Relaxed structures: P-3m1 CaMg2N2(0001) on R-3m RbHoSe2(0001)

8 cells of CaMg2N2(0001) on 6 of RbHoSe2(0001), with [11-20] along [1-100]; the film is strained by +2.6% and +2.6% in the plane and −1.6% along its normal. The learned potential PET-MAD placed the film on the substrate, for up to three pairs of terminations. DFT then relaxed up to 6 Å on each side of the interface, with the rest of the substrate held and the rest of the film rigid, and the same atoms of each slab alone.

The interface (24 Ca, 18 Ho, 48 Mg, 48 N, 18 Rb and 36 Se atoms), relaxed in r2SCAN+rVV10:
192
Lattice="-6.2643 -3.6167 0 6.2643 -10.85 0 0 0 56" pbc="T T F"
Rb 2.071 -10.864 6.653
Rb -0.017 -7.248 6.653
Rb -2.105 -3.631 6.653
Se -0.012 -12.063 8.775
Se -2.1 -8.447 8.775
Se 2.098 -8.434 8.77
Se -4.188 -4.83 8.775
Se 0.01 -4.817 8.77
Se -2.079 -1.201 8.77
Ho -0.02 -9.656 10.345
Ho 4.189 -9.64 10.336
Ho -2.108 -6.039 10.345
Ho 2.1 -6.023 10.336
Ho -4.196 -2.423 10.345
Ho 0.012 -2.407 10.336
Se 2.088 -10.85 11.919
Se 0 -7.233 11.919
Se 4.176 -7.233 11.919
Se -2.088 -3.617 11.919
Se 2.088 -3.617 11.919
Se 0 0 11.919
Rb 0 -12.056 14.316
Rb -2.088 -8.439 14.316
Rb 2.088 -8.439 14.316
Rb -4.176 -4.822 14.316
Rb 0 -4.822 14.316
Rb -2.088 -1.206 14.316
Se 0 -9.645 16.714
Se 4.176 -9.645 16.714
Se -2.088 -6.028 16.714
Se 2.088 -6.028 16.714
Se -4.176 -2.411 16.714
Se 0 -2.411 16.714
Ho 2.088 -10.85 18.265
Ho 0 -7.233 18.265
Ho 4.176 -7.233 18.265
Ho -2.088 -3.617 18.265
Ho 2.088 -3.617 18.265
Ho 0 0 18.265
Se 0 -12.056 19.817
Se -2.088 -8.439 19.817
Se 2.088 -8.439 19.817
Se -4.176 -4.822 19.817
Se 0 -4.822 19.817
Se -2.088 -1.206 19.817
Rb 0 -9.645 22.215
Rb 4.176 -9.645 22.215
Rb -2.088 -6.028 22.215
Rb 2.088 -6.028 22.215
Rb -4.176 -2.411 22.215
Rb 0 -2.411 22.215
Se 0.004 -14.463 24.612
Se 2.081 -10.851 24.624
Se -2.086 -10.845 24.613
Se -4.174 -7.231 24.614
Se -0.008 -7.235 24.625
Se -2.095 -3.62 24.625
Ho -0.022 -12.064 26.169
Ho -2.111 -8.449 26.174
Ho 2.106 -8.425 26.17
Ho -4.199 -4.835 26.17
Ho 0.018 -4.81 26.172
Ho -2.068 -1.193 26.168
Se 2.07 -13.27 27.71
Se -0.018 -9.65 27.715
Se 4.194 -9.632 27.722
Se -2.106 -6.036 27.714
Se 2.102 -6.018 27.729
Se 0.014 -2.399 27.727
Rb 2.095 -10.851 29.765
Rb -0.002 -7.225 29.793
Rb -2.093 -3.613 29.784
Mg -1.124 -12.424 33.111
Mg -1.135 -8.831 33.148
Mg -4.251 -7.003 33.096
Mg 2.037 -6.997 33.144
Mg -4.276 -3.386 33.136
Mg -1.106 -1.559 33.133
Mg 2.01 -10.613 33.207
Mg -1.115 -5.201 33.169
N 0.964 -12.424 33.728
N 4.1 -10.616 33.731
N 0.965 -8.803 33.7
N -2.162 -7.007 33.716
N -5.295 -5.195 33.743
N 0.971 -5.196 33.718
N -2.166 -3.381 33.67
N -2.161 -10.625 33.758
Ca -0.079 -14.231 35.295
Ca 3.064 -12.438 35.296
Ca -0.095 -10.631 35.305
Ca -3.212 -8.804 35.296
Ca 3.075 -8.799 35.305
Ca -0.07 -7.011 35.291
Ca -3.222 -5.203 35.286
Ca -0.06 -3.377 35.287
N -1.121 -12.426 36.891
N 2.013 -10.62 36.886
N -1.119 -8.811 36.888
N -4.252 -7.002 36.886
N 2.011 -7.003 36.888
N -1.119 -5.195 36.882
N -4.25 -3.386 36.886
N -1.121 -1.58 36.886
Mg 0.971 -12.429 37.44
Mg -2.166 -10.615 37.444
Mg 4.1 -10.622 37.441
Mg 0.969 -8.813 37.44
Mg -2.162 -7.001 37.438
Mg -5.296 -5.194 37.44
Mg 0.966 -5.195 37.439
Mg -2.161 -3.391 37.438
Mg -1.119 -12.428 39.105
Mg 2.013 -10.62 39.105
Mg -1.119 -8.812 39.105
Mg -4.252 -7.003 39.105
Mg 2.013 -7.003 39.105
Mg -1.119 -5.195 39.105
Mg -4.252 -3.387 39.105
Mg -1.119 -1.578 39.105
N 0.968 -12.428 39.652
N -2.164 -10.62 39.652
N 4.1 -10.62 39.652
N 0.968 -8.812 39.652
N -2.164 -7.003 39.652
N -5.296 -5.195 39.652
N 0.968 -5.195 39.652
N -2.164 -3.386 39.652
Ca -0.076 -14.237 41.247
Ca 3.056 -12.429 41.247
Ca -0.076 -10.62 41.247
Ca -3.208 -8.812 41.247
Ca 3.056 -8.812 41.247
Ca -0.076 -7.004 41.247
Ca -3.208 -5.195 41.247
Ca -0.076 -3.387 41.247
N -1.119 -12.428 42.84
N 2.014 -10.62 42.84
N -1.119 -8.812 42.84
N -4.251 -7.003 42.84
N 2.013 -7.003 42.84
N -1.119 -5.195 42.84
N -4.251 -3.387 42.84
N -1.119 -1.578 42.84
Mg 0.969 -12.429 43.388
Mg -2.163 -10.62 43.388
Mg 4.101 -10.62 43.388
Mg 0.969 -8.812 43.388
Mg -2.163 -7.004 43.388
Mg -5.295 -5.196 43.388
Mg 0.969 -5.196 43.388
Mg -2.163 -3.387 43.388
Mg -1.12 -12.429 45.046
Mg 2.012 -10.62 45.046
Mg -1.12 -8.812 45.046
Mg -4.252 -7.004 45.046
Mg 2.012 -7.004 45.046
Mg -1.12 -5.195 45.046
Mg -4.252 -3.387 45.046
Mg -1.12 -1.579 45.046
N 0.968 -12.429 45.583
N -2.164 -10.621 45.583
N 4.1 -10.621 45.583
N 0.968 -8.812 45.583
N -2.164 -7.004 45.583
N -5.296 -5.196 45.583
N 0.968 -5.196 45.583
N -2.164 -3.388 45.583
Ca -0.072 -14.235 47.183
Ca 3.06 -12.427 47.183
Ca -0.072 -10.619 47.183
Ca -3.204 -8.81 47.183
Ca 3.06 -8.81 47.183
Ca -0.072 -7.002 47.183
Ca -3.204 -5.194 47.183
Ca -0.072 -3.385 47.183
N -1.12 -12.431 48.765
N 2.012 -10.623 48.765
N -1.12 -8.815 48.765
N -4.252 -7.006 48.765
N 2.012 -7.006 48.765
N -1.12 -5.198 48.765
N -4.252 -3.39 48.765
N -1.12 -1.581 48.765
Mg 0.967 -12.431 49.335
Mg -2.165 -10.623 49.335
Mg 4.099 -10.623 49.335
Mg 0.967 -8.815 49.335
Mg -2.165 -7.006 49.335
Mg -5.297 -5.198 49.335
Mg 0.967 -5.198 49.335
Mg -2.165 -3.39 49.335

The strained slab of P-3m1 CaMg2N2(0001) alone (24 Ca, 48 Mg and 48 N atoms), relaxed in r2SCAN+rVV10:
120
Lattice="-6.2643 -3.6167 0 6.2643 -10.85 0 0 0 30.24" pbc="T T F"
Mg -1.123 -12.428 7.023
Mg 2.009 -10.62 7.023
Mg -1.124 -8.811 7.023
Mg -4.256 -7.003 7.023
Mg 2.009 -7.003 7.023
Mg -1.123 -5.195 7.023
Mg -4.256 -3.386 7.023
Mg -1.123 -1.578 7.023
N 0.965 -12.428 7.606
N -2.167 -10.62 7.606
N 4.097 -10.62 7.606
N 0.965 -8.812 7.606
N -2.167 -7.003 7.606
N -5.3 -5.195 7.606
N 0.965 -5.195 7.606
N -2.167 -3.387 7.606
Ca -0.079 -14.237 9.174
Ca 3.053 -12.429 9.174
Ca -0.079 -10.621 9.174
Ca -3.211 -8.812 9.174
Ca 3.053 -8.812 9.174
Ca -0.079 -7.004 9.174
Ca -3.211 -5.196 9.174
Ca -0.079 -3.387 9.174
N -1.124 -12.429 10.765
N 2.008 -10.62 10.765
N -1.124 -8.812 10.765
N -4.256 -7.004 10.765
N 2.008 -7.004 10.765
N -1.124 -5.195 10.765
N -4.256 -3.387 10.765
N -1.124 -1.579 10.765
Mg 0.965 -12.429 11.316
Mg -2.167 -10.621 11.316
Mg 4.097 -10.621 11.316
Mg 0.965 -8.812 11.316
Mg -2.167 -7.004 11.316
Mg -5.3 -5.196 11.316
Mg 0.965 -5.196 11.316
Mg -2.167 -3.388 11.316
Mg -1.123 -12.429 12.98
Mg 2.009 -10.621 12.98
Mg -1.124 -8.812 12.98
Mg -4.256 -7.004 12.98
Mg 2.009 -7.004 12.98
Mg -1.123 -5.196 12.98
Mg -4.256 -3.387 12.98
Mg -1.123 -1.579 12.98
N 0.964 -12.429 13.527
N -2.168 -10.62 13.527
N 4.096 -10.62 13.527
N 0.964 -8.812 13.527
N -2.168 -7.004 13.527
N -5.3 -5.196 13.527
N 0.964 -5.196 13.527
N -2.168 -3.387 13.527
Ca -0.08 -14.238 15.122
Ca 3.052 -12.429 15.122
Ca -0.08 -10.621 15.122
Ca -3.212 -8.813 15.122
Ca 3.052 -8.813 15.122
Ca -0.08 -7.004 15.122
Ca -3.212 -5.196 15.122
Ca -0.08 -3.388 15.122
N -1.123 -12.429 16.715
N 2.009 -10.621 16.715
N -1.123 -8.812 16.715
N -4.255 -7.004 16.715
N 2.009 -7.004 16.715
N -1.123 -5.196 16.715
N -4.255 -3.387 16.715
N -1.123 -1.579 16.715
Mg 0.965 -12.429 17.262
Mg -2.167 -10.621 17.262
Mg 4.097 -10.621 17.262
Mg 0.965 -8.813 17.262
Mg -2.167 -7.004 17.262
Mg -5.299 -5.196 17.262
Mg 0.965 -5.196 17.262
Mg -2.167 -3.388 17.262
Mg -1.124 -12.429 18.921
Mg 2.008 -10.621 18.921
Mg -1.124 -8.813 18.921
Mg -4.256 -7.004 18.921
Mg 2.008 -7.004 18.921
Mg -1.124 -5.196 18.921
Mg -4.256 -3.388 18.921
Mg -1.124 -1.579 18.921
N 0.964 -12.43 19.458
N -2.168 -10.621 19.458
N 4.096 -10.621 19.458
N 0.964 -8.813 19.458
N -2.168 -7.005 19.458
N -5.3 -5.196 19.458
N 0.964 -5.196 19.458
N -2.168 -3.388 19.458
Ca -0.076 -14.236 21.058
Ca 3.056 -12.428 21.058
Ca -0.076 -10.619 21.058
Ca -3.208 -8.811 21.058
Ca 3.056 -8.811 21.058
Ca -0.076 -7.003 21.058
Ca -3.208 -5.194 21.058
Ca -0.076 -3.386 21.058
N -1.124 -12.432 22.639
N 2.008 -10.624 22.639
N -1.124 -8.815 22.639
N -4.256 -7.007 22.639
N 2.008 -7.007 22.639
N -1.124 -5.199 22.639
N -4.256 -3.39 22.639
N -1.124 -1.582 22.639
Mg 0.963 -12.432 23.21
Mg -2.169 -10.624 23.21
Mg 4.095 -10.624 23.21
Mg 0.963 -8.815 23.21
Mg -2.169 -7.007 23.21
Mg -5.301 -5.199 23.21
Mg 0.963 -5.199 23.21
Mg -2.169 -3.39 23.21
